Relaxed point defects in BiLa3O6 (Ia-3)

Each is one defect in a periodic cell, named by the atoms that it adds and removes. Nearby atoms may have rearranged, and its site needn't be the most stable one. Unless it was free, the lattice is the bulk crystal's, which may come from another functional.

O in place of one La atom (Bi8La23O49, charge +3), loosely relaxed in r2SCAN:
80
Lattice="0 0 -11.3147 0 11.3147 0 11.3147 0 0" pbc="T T T"
La 8.509 0.375 -11.171
La 5.699 2.853 -11.083
La 11.236 8.628 -10.743
O 3.972 1.373 -10.122
O 9.696 2.385 -10.009
O 1.369 3.912 -9.956
O 7.394 4.314 -9.981
O 9.109 9.665 -9.996
O 1.917 7.056 -9.932
O 7.007 7.392 -9.887
O 4.331 9.388 -9.89
O 4.247 4.27 -9.538
O 1.621 9.845 -9.496
O 7.039 1.472 -9.415
O 9.8 6.956 -9.36
Bi 2.864 2.826 -8.705
La 5.284 0.001 -8.535
Bi 8.383 2.967 -8.519
La 0.367 5.6 -8.514
La 5.944 5.654 -8.532
Bi 8.372 8.362 -8.512
Bi 2.865 8.472 -8.545
O 9.799 4.356 -7.582
O 4.21 7.04 -7.584
O 7.003 9.85 -7.598
O 1.268 1.091 -7.294
O 6.969 3.949 -7.168
O 1.431 7.561 -7.215
O 3.825 9.799 -7.068
O 4.457 1.471 -7.006
O 9.015 1.719 -6.978
O 7.291 7.024 -7.035
O 9.633 8.917 -6.987
O 1.528 4.341 -6.941
O 0.415 0.211 -6.415
La 11.199 2.675 -6.119
La 5.629 8.49 -6.008
La 8.573 10.98 -5.912
La 2.75 0.266 -5.65
La 2.802 5.955 -5.712
La 8.552 5.344 -5.647
La 0.076 8.621 -5.461
La 5.704 2.728 -5.396
O 4.335 4.526 -4.708
O 7.201 1.099 -4.546
O 10.143 4.106 -4.498
O 1.249 6.871 -4.263
O 9.476 7.14 -4.281
O 4.277 7.538 -4.263
O 7.044 9.427 -4.293
O 1.279 1.82 -4.247
O 1.856 9.858 -4.201
O 10.044 10.217 -4.249
O 4.218 1.335 -3.886
O 7.21 4.231 -3.909
La 6.016 0.015 -2.855
Bi 2.758 2.741 -2.927
Bi 8.546 2.792 -2.914
La 5.423 5.647 -2.879
La 11.025 5.69 -2.878
Bi 8.55 8.59 -2.941
La 0.297 0 -2.819
Bi 2.826 8.41 -2.831
O 7.227 7.06 -1.815
O 4.163 9.931 -1.786
O 1.29 4.48 -1.596
O 7.052 1.828 -1.451
O 9.477 4.2 -1.471
O 10.118 1.054 -1.351
O 1.876 1.452 -1.386
O 4.568 4.096 -1.336
O 4.203 6.936 -1.249
O 0.979 9.858 -1.1
O 7.133 10.206 -1.13
O 10.392 7.075 -1.016
La 11.301 2.858 -0.361
La 5.715 8.509 -0.396
La 2.88 5.35 -0.116
La 8.59 5.998 -0.095
La 2.767 10.922 -0.05

O in place of one La atom (Bi8La23O49, charge -1), loosely relaxed in r2SCAN:
80
Lattice="0 0 -11.3147 0 11.3147 0 11.3147 0 0" pbc="T T T"
La 2.829 10.996 -11.287
La 8.488 0.401 -11.217
La 5.63 2.892 -11.041
La 11.268 8.611 -10.829
O 7.221 4.417 -10.242
O 1.441 6.923 -10.158
O 4.516 9.763 -10.096
O 3.848 1.481 -9.95
O 9.811 2.104 -10.008
O 9.144 9.706 -10.001
O 6.933 7.487 -9.904
O 1.358 3.851 -9.811
O 4.345 4.553 -9.813
O 6.906 1.284 -9.717
O 1.611 9.854 -9.612
O 9.755 7.006 -9.405
Bi 8.326 8.402 -8.597
Bi 2.873 8.462 -8.582
La 5.313 0.021 -8.547
Bi 8.504 2.807 -8.473
La 5.986 5.609 -8.524
La 0.333 5.678 -8.453
Bi 2.872 2.908 -8.427
O 7.094 9.896 -7.598
O 9.883 4.405 -7.456
O 1.635 1.488 -7.356
O 4.471 6.787 -7.145
O 7.499 7.117 -7.092
O 1.398 7.473 -7.124
O 3.914 9.82 -7.031
O 10.53 10.031 -7.044
O 4.606 1.493 -6.876
O 9.64 8.867 -6.887
O 9.304 1.592 -6.827
O 6.789 4.219 -6.847
O 1.554 4.435 -6.843
La 11.292 2.744 -6.144
La 5.629 8.449 -6.012
La 8.587 10.955 -5.811
La 2.83 0.346 -5.711
La 8.542 5.308 -5.663
La 2.868 5.971 -5.641
La 5.715 2.819 -5.291
La 0.139 8.493 -5.307
O 7.317 1.232 -4.458
O 4.134 4.389 -4.457
O 1.172 1.578 -4.404
O 10.143 4.061 -4.41
O 9.56 7.089 -4.333
O 7.022 9.516 -4.33
O 1.853 9.882 -4.305
O 4.383 7.485 -4.183
O 1.343 6.864 -4.04
O 10.005 10.079 -4.024
O 4.217 1.341 -3.854
O 7.175 4.298 -3.785
La 6.052 0.024 -2.871
Bi 2.79 2.837 -2.895
Bi 8.557 2.795 -2.868
Bi 8.584 8.575 -2.92
La 0.387 0.004 -2.81
La 5.352 5.647 -2.8
La 10.986 5.659 -2.825
Bi 2.854 8.473 -2.77
O 4.246 10.006 -1.811
O 7.085 6.942 -1.712
O 1.268 4.429 -1.593
O 10.114 1.111 -1.471
O 7.021 1.805 -1.453
O 4.303 3.888 -1.491
O 1.854 1.453 -1.361
O 9.552 4.224 -1.352
O 7.293 10.093 -1.294
O 4.082 6.971 -1.197
O 10.179 7.294 -1.246
O 1.176 9.745 -1.228
La 5.711 8.561 -0.425
La 0.022 2.806 -0.292
La 8.507 5.994 -0.091
La 2.78 5.34 -0.033

O in place of one La atom (Bi8La23O49, charge -3), loosely relaxed in r2SCAN:
80
Lattice="0 0 -11.3147 0 11.3147 0 11.3147 0 0" pbc="T T T"
La 8.524 0.393 -11.25
La 2.853 10.997 -11.267
La 5.654 2.877 -11.027
La 11.31 8.581 -10.897
O 9.351 9.735 -10.374
O 7.26 4.355 -10.218
O 1.538 6.908 -10.131
O 4.559 9.777 -10.082
O 3.832 1.505 -9.951
O 9.829 2.114 -10.021
O 6.917 7.332 -10.031
O 1.355 3.869 -9.825
O 4.388 4.549 -9.84
O 6.921 1.262 -9.707
O 1.633 9.866 -9.644
O 9.837 6.971 -9.495
Bi 8.409 8.472 -8.717
Bi 2.877 8.471 -8.565
La 5.315 0.036 -8.482
Bi 8.506 2.795 -8.476
La 0.341 5.694 -8.47
La 6.011 5.654 -8.502
Bi 2.868 2.904 -8.411
O 9.881 4.43 -7.453
O 1.602 1.505 -7.39
O 4.413 6.815 -7.189
O 6.869 10.191 -7.188
O 1.385 7.475 -7.127
O 7.331 7.053 -6.966
O 3.828 9.855 -7.029
O 10.447 9.915 -7.049
O 4.511 1.58 -6.888
O 6.8 4.144 -6.869
O 9.321 1.588 -6.823
O 1.544 4.435 -6.829
O 9.555 8.783 -6.67
La 11.264 2.76 -6.141
La 5.692 8.473 -6.007
La 8.579 10.94 -5.768
La 2.797 0.355 -5.726
La 8.491 5.36 -5.697
La 2.87 5.999 -5.658
La 5.717 2.817 -5.29
La 0.118 8.498 -5.299
O 4.139 4.394 -4.465
O 7.293 1.241 -4.43
O 1.148 1.558 -4.435
O 10.122 4.057 -4.424
O 9.521 7.08 -4.268
O 1.888 9.887 -4.293
O 4.377 7.47 -4.176
O 7.049 9.48 -4.217
O 1.327 6.845 -4.056
O 10.058 10.07 -3.971
O 4.197 1.34 -3.857
O 7.159 4.31 -3.803
La 6.036 0.011 -2.853
Bi 8.545 2.799 -2.894
Bi 2.815 2.854 -2.886
Bi 8.599 8.558 -2.865
La 0.403 0.014 -2.82
La 10.981 5.632 -2.846
La 5.359 5.668 -2.823
Bi 2.844 8.483 -2.774
O 7.117 6.955 -1.772
O 4.226 9.99 -1.819
O 1.283 4.43 -1.591
O 10.126 1.156 -1.521
O 7.005 1.83 -1.479
O 4.311 3.858 -1.514
O 1.874 1.463 -1.362
O 9.556 4.2 -1.367
O 10.221 7.208 -1.26
O 1.237 9.75 -1.269
O 4.112 6.944 -1.202
O 7.209 10.132 -1.249
La 5.721 8.532 -0.408
La 0.03 2.82 -0.297
La 8.511 5.978 -0.068
La 2.809 5.335 -0.019

O in place of one La atom (Bi8La23O49, charge +4, atomic moments summing to 0.9 μB), loosely relaxed in r2SCAN:
80
Lattice="0 0 -11.3147 0 11.3147 0 11.3147 0 0" pbc="T T T"
La 8.514 0.379 -11.141
La 5.689 2.861 -11.105
La 11.254 8.65 -10.744
O 3.994 1.388 -10.133
O 9.701 2.402 -10.001
O 1.368 3.942 -9.974
O 7.382 4.324 -9.994
O 9.128 9.682 -9.994
O 1.911 7.082 -9.934
O 7.033 7.41 -9.88
O 4.342 9.402 -9.878
O 4.246 4.296 -9.586
O 1.637 9.88 -9.484
O 7.024 1.497 -9.415
O 9.818 6.985 -9.348
Bi 2.881 2.871 -8.742
La 5.951 5.682 -8.551
La 5.281 0.016 -8.524
Bi 8.38 2.984 -8.517
La 0.364 5.632 -8.522
Bi 8.39 8.389 -8.5
Bi 2.87 8.486 -8.541
O 9.794 4.391 -7.571
O 4.216 7.049 -7.576
O 7.009 9.868 -7.59
O 1.068 0.827 -7.313
O 6.956 3.962 -7.174
O 1.436 7.565 -7.209
O 4.397 1.475 -6.991
O 9.059 1.746 -6.967
O 1.53 4.316 -6.959
O 7.297 7.041 -7.036
O 9.653 8.955 -6.974
O 3.835 9.811 -7.046
O 0.336 0.109 -6.409
La 11.173 2.782 -6.103
La 5.639 8.491 -6
La 8.564 10.998 -5.891
La 8.529 5.374 -5.652
La 2.814 5.955 -5.711
La 2.823 0.245 -5.581
La 5.697 2.735 -5.399
La 0.065 8.582 -5.438
O 4.3 4.498 -4.662
O 7.164 1.089 -4.567
O 10.173 4.155 -4.545
O 1.246 1.702 -4.375
O 1.243 6.843 -4.277
O 9.479 7.154 -4.276
O 7.047 9.432 -4.278
O 4.296 7.504 -4.249
O 1.909 9.838 -4.192
O 10.053 10.211 -4.244
O 4.22 1.324 -3.897
O 7.206 4.229 -3.915
Bi 2.759 2.781 -2.908
Bi 8.543 2.786 -2.901
La 5.421 5.634 -2.877
La 11.023 5.702 -2.872
Bi 8.554 8.606 -2.93
La 0.297 0.001 -2.814
La 6.02 0.013 -2.847
Bi 2.837 8.407 -2.818
O 7.249 7.059 -1.802
O 4.176 9.9 -1.8
O 1.3 4.445 -1.647
O 7.062 1.871 -1.466
O 9.479 4.199 -1.483
O 1.873 1.457 -1.4
O 4.406 3.95 -1.443
O 10.122 1.049 -1.335
O 4.284 6.863 -1.19
O 1.027 9.844 -1.119
O 7.114 10.244 -1.096
O 10.452 7.038 -0.971
La 11.293 2.858 -0.362
La 5.743 8.505 -0.374
La 2.842 5.374 -0.134
La 8.61 6.004 -0.081
La 2.789 10.928 -0.065

O in place of one La atom (Bi8La23O49, charge +2, atomic moments summing to 0.9 μB), loosely relaxed in r2SCAN:
80
Lattice="0 0 -11.3147 0 11.3147 0 11.3147 0 0" pbc="T T T"
La 8.503 0.363 -11.166
La 5.681 2.852 -11.045
La 11.255 8.621 -10.816
O 4.071 1.343 -10.163
O 9.708 2.373 -10.028
O 1.283 4.007 -10.005
O 7.399 4.307 -9.969
O 1.736 7.037 -10.024
O 4.437 9.6 -9.966
O 9.122 9.656 -10.035
O 6.993 7.398 -9.886
O 1.595 9.892 -9.602
O 4.194 4.268 -9.484
O 7.062 1.473 -9.396
O 9.803 6.96 -9.406
Bi 2.799 2.828 -8.647
Bi 2.832 8.496 -8.579
La 5.278 0.032 -8.507
Bi 8.408 2.966 -8.52
La 0.359 5.63 -8.531
La 5.939 5.66 -8.502
Bi 8.39 8.367 -8.514
O 9.819 4.348 -7.575
O 7.044 9.863 -7.611
O 4.345 6.896 -7.304
O 1.096 0.922 -7.228
O 6.976 3.931 -7.155
O 1.4 7.469 -7.185
O 4.27 1.689 -7.094
O 1.672 4.204 -7.053
O 7.374 7.025 -7.066
O 9.078 1.703 -6.998
O 9.688 8.941 -7.017
O 3.946 9.911 -6.978
O 0.286 0.152 -6.203
La 11.205 2.675 -6.107
La 5.614 8.484 -6
La 8.612 10.973 -5.928
La 8.551 5.338 -5.657
La 2.835 5.927 -5.692
La 2.725 0.269 -5.646
La 0.098 8.606 -5.464
La 5.649 2.748 -5.395
O 7.159 1.084 -4.644
O 4.233 4.439 -4.55
O 10.19 4.158 -4.547
O 1.251 6.871 -4.254
O 9.495 7.136 -4.307
O 7.065 9.431 -4.289
O 1.3 1.879 -4.223
O 4.288 7.493 -4.232
O 1.863 9.858 -4.214
O 10.008 10.144 -4.163
O 4.23 1.289 -3.945
O 7.188 4.236 -3.918
Bi 8.595 8.603 -2.958
Bi 2.783 2.756 -2.884
Bi 8.521 2.783 -2.89
La 11.031 5.691 -2.896
La 6.024 11.307 -2.905
La 0.321 0.004 -2.832
La 5.405 5.671 -2.835
Bi 2.824 8.43 -2.794
O 7.201 7.019 -1.761
O 4.198 9.94 -1.833
O 1.334 4.436 -1.673
O 7.049 1.87 -1.485
O 9.479 4.182 -1.486
O 10.095 1.04 -1.377
O 1.834 1.44 -1.354
O 4.562 4.127 -1.278
O 4.161 6.976 -1.198
O 1.058 9.799 -1.206
O 7.156 10.232 -1.151
O 10.34 7.104 -1.095
La 11.309 2.856 -0.368
La 5.743 8.542 -0.385
La 2.833 5.358 -0.09
La 8.582 5.998 -0.094
La 2.819 10.947 -0.049

O in place of one La atom (Bi8La23O49, charge -2, atomic moments summing to 0.9 μB), loosely relaxed in r2SCAN:
80
Lattice="0 0 -11.3147 0 11.3147 0 11.3147 0 0" pbc="T T T"
La 2.826 10.991 -11.275
La 8.509 0.396 -11.236
La 5.634 2.88 -11.035
La 11.281 8.594 -10.867
O 7.23 4.386 -10.239
O 9.261 9.738 -10.168
O 1.5 6.927 -10.138
O 4.537 9.783 -10.096
O 9.815 2.122 -10.013
O 6.906 7.398 -9.976
O 3.833 1.488 -9.947
O 1.359 3.857 -9.816
O 4.366 4.554 -9.84
O 6.91 1.271 -9.723
O 1.619 9.849 -9.62
O 9.824 6.948 -9.5
Bi 8.355 8.427 -8.637
Bi 2.866 8.457 -8.574
La 5.319 0.026 -8.509
Bi 8.496 2.806 -8.48
La 5.988 5.627 -8.519
La 0.337 5.683 -8.461
Bi 2.867 2.904 -8.416
O 9.88 4.411 -7.458
O 1.618 1.497 -7.382
O 7.015 10.028 -7.417
O 4.452 6.793 -7.151
O 1.39 7.476 -7.119
O 7.426 7.086 -7.02
O 3.882 9.839 -7.025
O 10.578 10.069 -6.968
O 4.554 1.525 -6.875
O 9.288 1.606 -6.819
O 6.778 4.194 -6.848
O 1.544 4.429 -6.827
O 9.682 8.922 -6.81
La 11.278 2.746 -6.145
La 5.662 8.47 -6.015
La 8.58 10.962 -5.791
La 2.806 0.344 -5.723
La 8.522 5.327 -5.682
La 2.863 5.977 -5.644
La 5.707 2.812 -5.292
La 0.145 8.483 -5.279
O 7.278 1.223 -4.457
O 4.143 4.394 -4.46
O 1.142 1.541 -4.435
O 10.135 4.057 -4.424
O 9.548 7.089 -4.322
O 7.03 9.506 -4.285
O 1.877 9.878 -4.292
O 4.38 7.477 -4.178
O 1.34 6.842 -4.036
O 10.024 10.066 -3.982
O 4.19 1.346 -3.845
O 7.169 4.295 -3.788
La 6.04 0.016 -2.866
Bi 2.796 2.846 -2.89
Bi 8.55 2.8 -2.878
Bi 8.587 8.566 -2.904
La 0.391 0.004 -2.81
La 10.976 5.64 -2.843
La 5.355 5.656 -2.807
Bi 2.856 8.479 -2.772
O 4.234 9.996 -1.812
O 7.093 6.942 -1.741
O 1.253 4.441 -1.571
O 10.128 1.123 -1.479
O 7.015 1.819 -1.471
O 4.289 3.861 -1.508
O 1.867 1.46 -1.37
O 9.54 4.202 -1.372
O 10.194 7.259 -1.271
O 7.26 10.108 -1.282
O 4.099 6.952 -1.199
O 1.203 9.749 -1.246
La 5.714 8.54 -0.421
La 0.025 2.807 -0.295
La 8.506 5.986 -0.08
La 2.792 5.345 -0.024

O in place of one Bi atom (Bi7La24O49, charge -1), loosely relaxed in r2SCAN:
80
Lattice="0 0 -11.3147 0 11.3147 0 11.3147 0 0" pbc="T T T"
La 8.445 0.354 -11.292
La 8.647 5.967 -11.264
La 2.91 10.949 -11.296
La 5.65 2.896 -10.972
La 0.088 8.473 -10.923
O 0.241 4.959 -10.697
O 4.445 1.097 -10.414
O 9.59 9.952 -10.071
O 4.554 4.736 -9.961
O 6.987 7.238 -9.969
O 1.186 4.032 -9.95
O 7.663 4.192 -9.888
O 1.834 7.103 -9.928
O 4.402 9.449 -9.889
O 9.944 1.906 -9.833
O 1.33 10.144 -9.673
O 9.958 7.055 -9.469
O 7.178 1.418 -9.378
La 5.327 0.009 -8.452
Bi 8.5 2.824 -8.465
La 6.009 5.668 -8.493
Bi 8.513 8.526 -8.509
La 10.969 11.302 -8.487
La 0.336 5.707 -8.377
Bi 2.866 8.489 -8.415
O 9.825 4.244 -7.542
O 4.272 6.915 -7.382
O 7.011 10.057 -7.279
O 7.052 3.753 -7.122
O 10.021 9.605 -7.055
O 1.053 0.881 -6.983
O 9.342 1.46 -7.044
O 4.575 1.455 -6.893
O 7.36 6.959 -6.879
O 1.246 7.405 -6.943
O 4.043 9.91 -6.839
O 1.313 4.487 -6.575
La 0.043 2.748 -5.968
La 5.674 8.449 -5.968
La 2.86 0.308 -5.657
La 8.506 5.286 -5.641
La 2.792 5.971 -5.613
La 8.446 10.948 -5.641
La 5.623 2.717 -5.338
La 0.011 8.523 -5.279
O 7.307 1.282 -4.397
O 3.968 4.241 -4.386
O 9.603 7.009 -4.381
O 10.034 3.945 -4.343
O 4.449 7.281 -4.284
O 1.726 9.925 -4.336
O 1.267 1.71 -4.177
O 6.984 9.523 -4.202
O 7.088 4.33 -3.965
O 9.966 10.097 -3.967
O 4.356 1.176 -3.939
O 1.364 6.941 -3.915
Bi 8.492 2.808 -2.882
La 10.992 5.625 -2.853
Bi 2.843 2.787 -2.787
La 5.337 5.609 -2.832
Bi 2.852 8.485 -2.824
Bi 8.491 8.485 -2.771
La 0.385 11.286 -2.781
La 6.001 11.292 -2.77
O 1.394 4.267 -1.866
O 7.114 6.887 -1.696
O 4.332 9.971 -1.684
O 9.959 1.142 -1.558
O 6.969 1.738 -1.356
O 4.405 3.962 -1.397
O 9.508 4.228 -1.396
O 1.317 9.525 -1.375
O 3.979 6.988 -1.289
O 10.157 7.26 -1.279
O 1.688 1.318 -1.18
O 7.365 9.926 -1.186
La 11.268 2.802 -0.399
La 5.669 8.391 -0.311
La 2.815 5.361 -0.022

O in place of one Bi atom (Bi7La24O49, charge -3), loosely relaxed in r2SCAN:
80
Lattice="0 0 -11.3147 0 11.3147 0 11.3147 0 0" pbc="T T T"
La 8.483 0.346 -11.283
La 2.883 10.939 -11.292
La 8.606 5.953 -11.245
La 5.635 2.86 -10.961
La 0.072 8.456 -10.911
O 0.199 4.92 -10.649
O 4.284 1.143 -10.355
O 9.664 9.941 -10.107
O 7.467 4.277 -10.021
O 6.969 7.289 -9.987
O 10.076 1.706 -9.945
O 1.178 4.006 -9.931
O 4.471 4.7 -9.93
O 1.835 7.09 -9.94
O 4.407 9.469 -9.914
O 7.101 1.27 -9.568
O 1.377 10.076 -9.621
O 9.938 7.039 -9.457
La 5.323 0.021 -8.49
Bi 8.491 2.815 -8.478
La 6 5.642 -8.515
Bi 8.488 8.516 -8.509
La 10.985 11.307 -8.453
Bi 2.856 8.487 -8.437
La 0.334 5.686 -8.34
O 9.906 4.405 -7.334
O 4.301 6.908 -7.347
O 7.001 10.082 -7.275
O 1.173 0.95 -7.052
O 6.907 3.965 -7.005
O 10.022 9.543 -7.038
O 9.542 1.332 -6.918
O 4.635 1.449 -6.871
O 7.417 7.047 -6.938
O 1.269 7.422 -6.944
O 4.027 9.901 -6.847
O 1.429 4.468 -6.604
La 0.042 2.77 -5.989
La 5.681 8.462 -5.989
La 2.884 0.332 -5.673
La 8.479 5.291 -5.665
La 2.822 5.977 -5.624
La 8.475 10.951 -5.649
La 5.645 2.761 -5.325
La 0.008 8.506 -5.273
O 7.307 1.283 -4.413
O 3.958 4.253 -4.364
O 9.596 7.027 -4.352
O 1.736 9.92 -4.36
O 10.039 3.942 -4.304
O 4.456 7.307 -4.27
O 1.28 1.7 -4.198
O 6.978 9.503 -4.197
O 9.979 10.074 -3.958
O 4.34 1.199 -3.899
O 7.063 4.35 -3.918
O 1.368 6.932 -3.907
Bi 8.497 2.809 -2.87
Bi 2.851 2.791 -2.797
La 5.333 5.615 -2.818
La 10.98 5.614 -2.837
Bi 2.847 8.48 -2.823
Bi 8.504 8.473 -2.772
La 0.39 11.289 -2.81
La 6.02 11.298 -2.782
O 1.386 4.282 -1.853
O 9.959 1.188 -1.673
O 7.105 6.889 -1.7
O 4.318 9.994 -1.693
O 6.943 1.715 -1.371
O 4.397 3.961 -1.401
O 9.503 4.226 -1.377
O 1.289 9.524 -1.38
O 3.963 6.994 -1.276
O 10.152 7.261 -1.285
O 1.684 1.301 -1.206
O 7.347 9.924 -1.19
La 11.27 2.776 -0.398
La 5.669 8.413 -0.327
La 2.794 5.341 -0.009

O in place of one Bi atom (Bi7La24O49, charge -5), loosely relaxed in r2SCAN:
80
Lattice="0 0 -11.3147 0 11.3147 0 11.3147 0 0" pbc="T T T"
La 8.461 5.991 -11.292
La 5.611 2.856 -10.95
La 11.299 8.469 -11.013
O 4.219 1.152 -10.328
O 0.996 4.212 -10.164
O 10.144 1.464 -10.129
O 7.365 4.327 -10.058
O 1.688 7.109 -10.065
O 4.438 4.713 -10.005
O 9.467 9.812 -10.026
O 7.007 7.522 -9.909
O 4.307 9.481 -9.946
O 1.187 10.142 -9.852
O 9.987 6.867 -9.69
O 7.108 1.248 -9.629
La 5.334 11.301 -8.559
Bi 8.559 2.867 -8.541
La 0.369 5.604 -8.462
Bi 8.489 8.38 -8.497
La 10.955 11.277 -8.493
La 5.839 5.505 -8.377
Bi 2.776 8.556 -8.447
O 4.211 7.166 -7.619
O 7.082 9.959 -7.464
O 9.924 4.392 -7.387
O 1.154 0.993 -7.101
O 7.17 3.693 -7.106
O 9.485 1.37 -7.012
O 1.259 7.36 -6.991
O 4.718 1.309 -6.88
O 10.097 9.694 -6.905
O 3.931 9.92 -6.92
O 7.26 6.923 -6.849
O 4.589 4.585 -6.724
O 1.314 4.434 -6.6
La 5.627 8.473 -6.077
La 11.306 2.757 -5.98
La 2.94 5.838 -5.807
La 2.858 0.363 -5.71
La 8.475 5.236 -5.69
La 8.441 10.971 -5.709
La 5.511 2.936 -5.477
La 0.03 8.457 -5.323
O 9.732 6.901 -4.508
O 4.464 7.259 -4.391
O 6.809 9.73 -4.415
O 1.628 9.986 -4.441
O 7.525 1.407 -4.314
O 1.256 1.688 -4.207
O 9.962 3.851 -4.236
O 3.695 4.207 -4.15
O 6.926 4.466 -4.062
O 4.33 1.254 -3.957
O 9.826 9.941 -3.857
O 1.408 7 -3.794
La 5.998 0.025 -2.859
La 10.974 5.603 -2.877
Bi 8.425 8.424 -2.889
Bi 2.822 8.485 -2.933
Bi 2.872 2.772 -2.758
Bi 8.383 2.818 -2.83
La 5.238 5.623 -2.849
La 0.303 11.302 -2.846
O 9.813 1.291 -1.852
O 1.376 4.304 -1.833
O 6.901 6.802 -1.586
O 4.412 10.093 -1.623
O 9.945 7.458 -1.496
O 1.289 9.467 -1.504
O 4.398 3.931 -1.394
O 3.853 7.076 -1.357
O 7.46 9.823 -1.37
O 6.873 1.627 -1.331
O 1.468 1.185 -1.171
O 9.698 4.408 -1.222
La 11.281 2.821 -0.364
La 5.608 8.437 -0.345
La 8.472 0.304 -0.016
La 2.76 5.336 -0.01
La 2.824 10.949 -0.035

O in place of one Bi atom (Bi7La24O49, charge -2, atomic moments summing to 0.9 μB), loosely relaxed in r2SCAN:
80
Lattice="0 0 -11.3147 0 11.3147 0 11.3147 0 0" pbc="T T T"
La 8.47 0.353 -11.289
La 8.627 5.96 -11.255
La 2.896 10.943 -11.303
La 5.639 2.882 -10.965
La 0.079 8.468 -10.914
O 0.214 4.934 -10.67
O 4.368 1.113 -10.387
O 9.609 9.939 -10.081
O 1.188 4.025 -9.955
O 7.549 4.24 -9.959
O 6.98 7.265 -9.981
O 10.022 1.787 -9.901
O 4.509 4.72 -9.943
O 1.835 7.1 -9.939
O 4.4 9.455 -9.897
O 1.345 10.125 -9.665
O 7.137 1.339 -9.48
O 9.95 7.046 -9.461
La 5.328 0.011 -8.465
Bi 8.494 2.823 -8.463
La 6.008 5.657 -8.504
Bi 8.509 8.519 -8.509
La 10.975 11.302 -8.477
La 0.338 5.693 -8.362
Bi 2.865 8.487 -8.421
O 9.869 4.332 -7.427
O 4.275 6.923 -7.374
O 7.009 10.068 -7.277
O 6.97 3.868 -7.053
O 1.106 0.906 -7.008
O 9.446 1.4 -6.975
O 10.02 9.572 -7.044
O 4.607 1.449 -6.882
O 7.378 6.999 -6.9
O 1.251 7.404 -6.942
O 4.031 9.904 -6.842
O 1.38 4.474 -6.591
La 0.047 2.763 -5.976
La 5.681 8.46 -5.98
La 2.876 0.322 -5.662
La 8.492 5.286 -5.652
La 2.804 5.976 -5.611
La 8.454 10.95 -5.645
La 5.632 2.733 -5.327
La 0.011 8.509 -5.274
O 7.311 1.285 -4.403
O 3.97 4.25 -4.378
O 9.599 7.022 -4.369
O 10.039 3.947 -4.326
O 4.458 7.293 -4.282
O 1.736 9.922 -4.349
O 1.273 1.707 -4.181
O 6.98 9.512 -4.196
O 9.974 10.089 -3.97
O 4.347 1.182 -3.915
O 7.077 4.334 -3.932
O 1.366 6.936 -3.906
Bi 8.488 2.807 -2.878
Bi 2.844 2.787 -2.791
La 5.335 5.614 -2.823
La 10.98 5.62 -2.844
Bi 2.851 8.487 -2.828
Bi 8.499 8.485 -2.77
La 0.388 11.281 -2.793
La 6.017 11.3 -2.778
O 1.389 4.277 -1.867
O 7.112 6.892 -1.699
O 4.33 9.983 -1.694
O 9.964 1.159 -1.617
O 6.959 1.733 -1.362
O 4.404 3.969 -1.398
O 9.501 4.226 -1.387
O 1.305 9.517 -1.382
O 3.974 6.993 -1.284
O 10.156 7.263 -1.28
O 1.689 1.313 -1.198
O 7.354 9.923 -1.186
La 11.266 2.787 -0.4
La 5.666 8.399 -0.318
La 2.809 5.352 -0.019

La in place of one O atom (Bi8La25O47, charge +1), relaxed in r2SCAN:
80
Lattice="0 0 -11.3147 0 11.3147 0 11.3147 0 0" pbc="T T T"
La 8.457 0.3 -11.308
La 2.783 5.313 -11.275
La 2.821 10.975 -11.288
La 0.038 8.407 -10.982
O 4.335 1.515 -10.255
O 0.783 4.5 -10.308
O 7.182 4.446 -10.163
O 9.562 9.886 -10.059
O 7.051 7.578 -10.03
O 4.426 9.564 -10.041
O 9.97 1.69 -9.939
O 1.888 7.099 -9.899
O 4.379 4.626 -9.675
O 1.25 9.905 -9.672
O 9.988 6.896 -9.623
O 6.957 1.447 -9.398
Bi 2.385 1.612 -8.593
La 6.053 6.07 -8.614
La 5.4 10.978 -8.614
Bi 8.641 2.785 -8.538
La 5.079 2.978 -8.462
Bi 8.638 8.476 -8.495
La 10.956 11.235 -8.516
La 0.327 5.619 -8.398
Bi 2.681 8.479 -8.446
O 4.285 7.039 -7.377
O 7.132 9.973 -7.435
O 9.863 4.424 -7.268
O 9.459 1.414 -7.047
O 6.548 3.965 -7.001
O 1.272 7.493 -7.035
O 10.1 9.618 -7.019
O 1.03 0.86 -6.859
O 7.341 6.967 -6.886
O 4.361 10.196 -6.672
O 1.359 4.553 -6.511
La 0.017 2.832 -5.949
La 5.714 8.483 -5.922
La 8.519 10.963 -5.698
La 8.445 5.295 -5.647
La 2.827 6.028 -5.641
La 2.818 0.186 -5.524
La 11.308 8.488 -5.284
La 5.732 2.88 -4.988
O 7.386 1.297 -4.43
O 4.05 4.385 -4.406
O 9.578 6.997 -4.413
O 10.01 3.921 -4.286
O 7.048 9.535 -4.275
O 1.716 9.895 -4.312
O 4.355 7.493 -4.214
O 4.388 1.188 -4.107
O 1.274 1.749 -4.134
O 9.989 10.079 -3.989
O 1.352 6.924 -3.947
O 7.061 4.298 -3.764
La 10.999 5.605 -2.886
La 6.03 11.218 -2.902
Bi 2.728 2.789 -2.773
Bi 8.645 2.768 -2.842
La 5.28 5.756 -2.822
Bi 2.798 8.461 -2.779
Bi 8.557 8.47 -2.834
La 0.33 11.292 -2.767
O 1.392 4.281 -1.847
O 7.087 6.938 -1.751
O 4.265 10.055 -1.749
O 9.969 1.149 -1.565
O 6.98 1.592 -1.47
O 4.402 4.1 -1.395
O 10.146 7.259 -1.399
O 9.563 4.188 -1.306
O 1.235 9.685 -1.3
O 7.37 9.957 -1.281
O 1.766 1.387 -1.236
O 3.942 7.013 -1.225
La 5.673 8.495 -0.451
La 0.024 2.818 -0.273
La 5.842 2.967 -0.107
La 8.561 5.99 -0.036
